Relaxed structures: MgI2 on phosphorene

In the stack, the two sheets are strained by up to about 3% to share a cell.

The stack (I16Mg8P32), relaxed in r2SCAN+rVV10:
56
Lattice="10.9264 0 0 -1.8235 10.9842 0 0 0 23.167" pbc="T T F"
P 0.201 0.365 7.005
P 2.305 1.007 6.997
P 8.17 1.738 7
P 10.275 2.381 7.005
P 5.211 3.113 6.999
P 7.315 3.752 7.004
P 2.251 4.485 7.005
P 4.355 5.127 7.005
P -0.71 5.856 6.994
P 1.395 6.498 7
P 7.258 7.231 6.998
P 9.363 7.873 6.995
P 4.298 8.603 7.005
P 6.402 9.245 7.005
P 1.338 9.977 7.003
P 3.442 10.617 6.999
P 5.667 0.366 9.08
P 7.769 1.012 9.082
P 2.707 1.733 9.078
P 4.808 2.38 9.08
P -0.254 3.111 9.091
P 1.853 3.753 9.091
P 7.713 4.482 9.088
P 9.819 5.132 9.078
P 4.756 5.856 9.092
P 6.862 6.5 9.081
P 1.79 7.23 9.084
P 3.897 7.873 9.093
P -1.167 8.599 9.079
P 0.94 9.247 9.088
P 6.8 9.976 9.092
P 8.907 10.618 9.091
I 8.889 0.628 12.816
I 1.823 2.003 12.817
I 5.701 3.376 12.813
I 9.565 4.744 12.822
I 2.513 6.117 12.814
I 6.377 7.498 12.815
I -0.676 8.868 12.822
I 3.189 10.236 12.813
Mg 0.296 0.173 14.489
Mg 4.167 1.546 14.487
Mg 8.034 2.919 14.488
Mg 0.98 4.291 14.489
Mg 4.848 5.665 14.487
Mg 8.717 7.038 14.488
Mg 1.663 8.41 14.489
Mg 5.529 9.783 14.487
I 6.533 1.084 16.163
I 10.402 2.457 16.164
I 3.345 3.83 16.164
I 7.215 5.204 16.164
I 0.157 6.576 16.162
I 4.027 7.949 16.165
I 7.897 9.322 16.164
I 0.839 10.696 16.164
